Relaxed crystal structures

YBiO (I4/mmm), relaxed in r2SCAN+rVV10:
{"group": "I4/mmm", "cell": {"a": 3.236, "c": 24.713}, "sites": [["Y", "4e", 0, 0, 0.1919], ["Bi", "4e", 0, 0, 0.4214], ["O", "4e", 0, 0, 0.2848]]}

YBiO (Cmcm), relaxed in r2SCAN+rVV10:
{"group": "Cmcm", "cell": {"a": 3.793, "b": 18.306, "c": 3.941}, "sites": [["Bi", "4c", 0, 0.0671, 0.25], ["Y", "4c", 0, 0.3099, 0.25], ["O", "4c", 0, 0.7469, 0.25]]}

YBiO (P4/nmm), relaxed in r2SCAN+rVV10:
{"group": "P4/nmm", "origin": 2, "cell": {"a": 3.869, "c": 113.269}, "sites": [["O", "2a", 0.75, 0.25, 0], ["O", "4f", 0.75, 0.25, 0.059], ["O", "4f", 0.75, 0.25, 0.1181], ["O", "4f", 0.75, 0.25, 0.1771], ["O", "4f", 0.75, 0.25, 0.2361], ["O", "4f", 0.75, 0.25, 0.2952], ["O", "4f", 0.75, 0.25, 0.3539], ["Y", "2c", 0.25, 0.25, 0.0097], ["Y", "2c", 0.25, 0.25, 0.0494], ["Y", "2c", 0.75, 0.75, 0.0687], ["Y", "2c", 0.75, 0.75, 0.1084], ["Y", "2c", 0.25, 0.25, 0.1277], ["Y", "2c", 0.25, 0.25, 0.1674], ["Y", "2c", 0.75, 0.75, 0.1868], ["Y", "2c", 0.75, 0.75, 0.2265], ["Y", "2c", 0.25, 0.25, 0.2458], ["Y", "2c", 0.25, 0.25, 0.2855], ["Y", "2c", 0.75, 0.75, 0.3048], ["Y", "2c", 0.75, 0.75, 0.344], ["Y", "2c", 0.25, 0.25, 0.3633], ["Bi", "2c", 0.75, 0.75, 0.0295], ["Bi", "2c", 0.25, 0.25, 0.0886], ["Bi", "2c", 0.75, 0.75, 0.1476], ["Bi", "2c", 0.25, 0.25, 0.2066], ["Bi", "2c", 0.75, 0.75, 0.2657], ["Bi", "2c", 0.25, 0.25, 0.3246], ["Bi", "2c", 0.75, 0.75, 0.3835], ["Bi", "2c", 0.25, 0.25, 0.3985], ["Bi", "2c", 0.75, 0.75, 0.4201], ["Bi", "2c", 0.25, 0.25, 0.4355], ["Bi", "2c", 0.75, 0.75, 0.4562], ["Bi", "2c", 0.25, 0.25, 0.4723], ["Bi", "2c", 0.75, 0.75, 0.4916]]}

YBiO (P2/m), relaxed in r2SCAN+rVV10:
{"group": "P2/m", "cell": {"a": 7.774, "b": 3.857, "c": 53.086, "beta": 92.43}, "sites": [["Y", "2m", 0.0118, 0, 0.5424], ["Y", "2m", 0.0594, 0, 0.7096], ["Y", "2m", 0.0847, 0, 0.7935], ["Y", "2m", 0.4169, 0, 0.2065], ["Y", "2m", 0.4405, 0, 0.2904], ["Y", "2m", 0.4882, 0, 0.4576], ["Y", "2n", 0.1542, 0.5, 0.1655], ["Y", "2n", 0.2025, 0.5, 0.3316], ["Y", "2n", 0.2263, 0.5, 0.4164], ["Y", "2n", 0.2737, 0.5, 0.5836], ["Y", "2n", 0.2975, 0.5, 0.6684], ["Y", "2n", 0.3458, 0.5, 0.835], ["Bi", "1a", 0, 0, 0], ["Bi", "1e", 0.5, 0.5, 0], ["Bi", "2m", 0.0356, 0, 0.626], ["Bi", "2m", 0.0952, 0, 0.8779], ["Bi", "2m", 0.3034, 0, 0.0408], ["Bi", "2m", 0.3696, 0, 0.9226], ["Bi", "2m", 0.3809, 0, 0.1223], ["Bi", "2m", 0.4644, 0, 0.374], ["Bi", "2n", 0.1365, 0.5, 0.0834], ["Bi", "2n", 0.1742, 0.5, 0.9595], ["Bi", "2n", 0.1782, 0.5, 0.2482], ["Bi", "2n", 0.25, 0.5, 0.5], ["Bi", "2n", 0.3217, 0.5, 0.7518], ["O", "2m", 0.1601, 0, 0.1859], ["O", "2m", 0.1965, 0, 0.3109], ["O", "2m", 0.2323, 0, 0.4371], ["O", "2m", 0.2677, 0, 0.5629], ["O", "2m", 0.3035, 0, 0.6891], ["O", "2m", 0.34, 0, 0.8147], ["O", "2n", 0.0178, 0.5, 0.5631], ["O", "2n", 0.0534, 0.5, 0.6889], ["O", "2n", 0.0907, 0.5, 0.8147], ["O", "2n", 0.4106, 0.5, 0.1853], ["O", "2n", 0.4466, 0.5, 0.3111], ["O", "2n", 0.4822, 0.5, 0.4369]]}

YBiO (P4/nmm), relaxed in r2SCAN+rVV10:
{"group": "P4/nmm", "origin": 2, "cell": {"a": 5.459, "c": 53.845}, "sites": [["Y", "2c", 0.25, 0.25, 0.0825], ["Y", "2c", 0.25, 0.25, 0.166], ["Y", "2c", 0.25, 0.25, 0.3305], ["Y", "2c", 0.25, 0.25, 0.6692], ["Y", "2c", 0.25, 0.25, 0.834], ["Y", "2c", 0.25, 0.25, 0.9175], ["Y", "4f", 0.75, 0.25, 0.0418], ["Y", "4f", 0.75, 0.25, 0.2068], ["Y", "4f", 0.75, 0.25, 0.2898], ["Bi", "2c", 0.25, 0.25, 0], ["Bi", "2c", 0.25, 0.25, 0.2485], ["Bi", "2c", 0.25, 0.25, 0.4022], ["Bi", "2c", 0.25, 0.25, 0.4888], ["Bi", "2c", 0.25, 0.25, 0.5725], ["Bi", "2c", 0.25, 0.25, 0.7515], ["Bi", "4f", 0.75, 0.25, 0.1243], ["Bi", "4f", 0.75, 0.25, 0.3735], ["Bi", "4f", 0.75, 0.25, 0.4582], ["O", "8j", 0, 0, 0.0622], ["O", "8j", 0, 0, 0.1865], ["O", "8j", 0.0004, 0.0004, 0.3105]]}

YBiO (P-1), relaxed in r2SCAN+rVV10:
{"group": "P-1", "cell": {"a": 7.764, "b": 7.764, "c": 27.281, "alpha": 91.48, "beta": 88.47, "gamma": 89.99}, "sites": [["O", "2i", 0.375, 0.1249, 0], ["O", "2i", 0.875, 0.1249, 0], ["O", "2i", 0.375, 0.6251, 0], ["O", "2i", 0.8751, 0.6251, 0], ["Y", "2i", 0.1212, 0.1288, 0.0399], ["Y", "2i", 0.6212, 0.1287, 0.04], ["Y", "2i", 0.1212, 0.6285, 0.0399], ["Y", "2i", 0.6213, 0.6285, 0.0399], ["Bi", "2i", 0.3631, 0.3874, 0.1216], ["Bi", "2i", 0.8634, 0.3877, 0.1219], ["Bi", "2i", 0.3643, 0.8849, 0.1217], ["Bi", "2i", 0.8634, 0.8846, 0.1217], ["Y", "2i", 0.108, 0.1413, 0.201], ["Y", "2i", 0.6046, 0.1412, 0.2011], ["Y", "2i", 0.1063, 0.6446, 0.2022], ["Y", "2i", 0.6056, 0.6474, 0.2024], ["O", "2i", 0.3526, 0.1465, 0.2422], ["O", "2i", 0.8527, 0.1435, 0.2413], ["O", "2i", 0.3519, 0.6488, 0.244], ["O", "2i", 0.8518, 0.6505, 0.2451], ["O", "2i", 0.1027, 0.3962, 0.2423], ["O", "2i", 0.1038, 0.8962, 0.2434], ["O", "2i", 0.5986, 0.3984, 0.2412], ["O", "2i", 0.6034, 0.8987, 0.2452], ["Y", "2i", 0.3474, 0.3992, 0.2813], ["Y", "2i", 0.8461, 0.3962, 0.2783], ["Y", "2i", 0.3491, 0.9036, 0.2823], ["Y", "2i", 0.8523, 0.9059, 0.283], ["Bi", "2i", 0.3543, 0.6642, 0.3837], ["Bi", "2i", -0.0573, 0.4647, 0.3867], ["Bi", "2i", 0.1267, 0.1153, 0.3695], ["Bi", "2i", 0.5916, 0.244, 0.3713], ["Bi", "2i", 0.6962, 0.8679, 0.3987], ["Bi", "2i", 0.1205, 0.8837, 0.4622], ["Bi", "2i", 0.3886, 0.3813, 0.4668], ["Bi", "1f", 0.5, 0, 0.5], ["Bi", "1g", 0, 0.5, 0.5]]}

YBiO (P-1), relaxed in r2SCAN+rVV10:
{"group": "P-1", "cell": {"a": 3.868, "b": 3.873, "c": 113.492, "alpha": 90.33, "beta": 90.67, "gamma": 89.95}, "sites": [["O", "2i", 0.75, 0.25, 0], ["O", "2i", 0.7704, 0.2597, 0.0589], ["O", "2i", 0.2704, 0.7597, 0.0589], ["O", "2i", 0.7907, 0.2694, 0.1178], ["O", "2i", 0.2907, 0.7694, 0.1179], ["O", "2i", 0.8111, 0.2792, 0.1768], ["O", "2i", 0.3111, 0.7792, 0.1767], ["O", "2i", 0.8314, 0.289, 0.2357], ["O", "2i", 0.3314, 0.789, 0.2357], ["O", "2i", 0.8517, 0.299, 0.2946], ["O", "2i", 0.3517, 0.799, 0.2946], ["O", "2i", 0.8719, 0.3089, 0.3533], ["O", "2i", 0.3718, 0.8091, 0.3533], ["Y", "2i", 0.2533, 0.2516, 0.0096], ["Y", "2i", 0.2671, 0.2581, 0.0493], ["Y", "2i", 0.7737, 0.7613, 0.0686], ["Y", "2i", 0.7874, 0.7678, 0.1082], ["Y", "2i", 0.294, 0.271, 0.1275], ["Y", "2i", 0.3077, 0.2775, 0.1671], ["Y", "2i", 0.8144, 0.7808, 0.1864], ["Y", "2i", 0.828, 0.7874, 0.226], ["Y", "2i", 0.3347, 0.2906, 0.2453], ["Y", "2i", 0.3483, 0.2973, 0.2849], ["Y", "2i", 0.855, 0.8006, 0.3042], ["Y", "2i", 0.8685, 0.8073, 0.3434], ["Y", "2i", 0.3754, 0.3108, 0.3627], ["Bi", "2i", 0.7602, 0.7548, 0.0295], ["Bi", "2i", 0.2806, 0.2646, 0.0884], ["Bi", "2i", 0.8009, 0.7743, 0.1473], ["Bi", "2i", 0.3212, 0.2841, 0.2062], ["Bi", "2i", 0.8415, 0.794, 0.2651], ["Bi", "2i", 0.3618, 0.304, 0.324], ["Bi", "2i", 0.8821, 0.8134, 0.3827], ["Bi", "2i", 0.3928, 0.3206, 0.3978], ["Bi", "2i", 0.8464, 0.7897, 0.4191], ["Bi", "2i", 0.3709, 0.3043, 0.4345], ["Bi", "2i", -0.2488, -0.2351, 0.456], ["Bi", "2i", 0.2778, 0.284, 0.4716], ["Bi", "2i", 0.2639, 0.2609, 0.5081]]}

YBiO (R-3m), relaxed in r2SCAN+rVV10:
{"group": "R-3m", "cell": {"a": 3.646, "c": 36.962}, "sites": [["Bi", "6c", 0, 0, 0.1147], ["Y", "6c", 0, 0, 0.2933], ["O", "6c", 0, 0, 0.3571]]}

PbYO (R-3m), no spin, relaxed in r2SCAN+rVV10:
{"group": "R-3m", "cell": {"a": 3.73, "c": 32.405}, "sites": [["Pb", "6c", 0, 0, 0.1284], ["Y", "6c", 0, 0, 0.289], ["O", "6c", 0, 0, 0.3604]]}

YBiO (P4/mmm), no spin, relaxed in r2SCAN+rVV10:
{"group": "P4/mmm", "cell": {"a": 3.875, "c": 52.069}, "sites": [["Bi", "1a", 0, 0, 0], ["Y", "2h", 0.5, 0.5, 0.0432], ["O", "4i", 0, 0.5, 0.0641], ["Y", "2g", 0, 0, 0.0851], ["Bi", "2h", 0.5, 0.5, 0.1283], ["Y", "2g", 0, 0, 0.1714], ["O", "4i", 0, 0.5, 0.1924], ["Y", "2h", 0.5, 0.5, 0.2134], ["Bi", "2g", 0, 0, 0.2563], ["Y", "2h", 0.5, 0.5, 0.2985], ["O", "4i", 0, 0.5, 0.32], ["Y", "2g", 0, 0, 0.3404], ["Bi", "2h", 0.5, 0.5, 0.3847], ["Bi", "2g", 0, 0, 0.4182], ["Bi", "2h", 0.5, 0.5, 0.4628], ["Bi", "1b", 0, 0, 0.5]]}

YBiO (I4/mmm), relaxed in r2SCAN+rVV10:
{"group": "I4/mmm", "cell": {"a": 5.464, "c": 71.716}, "sites": [["Y", "4e", 0, 0, 0.0313], ["Y", "4e", 0, 0, 0.1547], ["Y", "4e", 0, 0, 0.3451], ["Y", "4e", 0, 0, 0.4687], ["Y", "8g", 0, 0.5, 0.0619], ["Y", "8g", 0, 0.5, 0.1242], ["Bi", "4c", 0, 0.5, 0], ["Bi", "4d", 0, 0.5, 0.25], ["Bi", "4e", 0, 0, 0.0932], ["Bi", "4e", 0, 0, 0.2083], ["Bi", "4e", 0, 0, 0.2729], ["Bi", "4e", 0, 0, 0.4068], ["Bi", "8g", 0, 0.5, 0.1868], ["O", "16m", 0.25, 0.25, 0.0466], ["O", "16m", 0.2496, 0.2496, 0.1397]]}
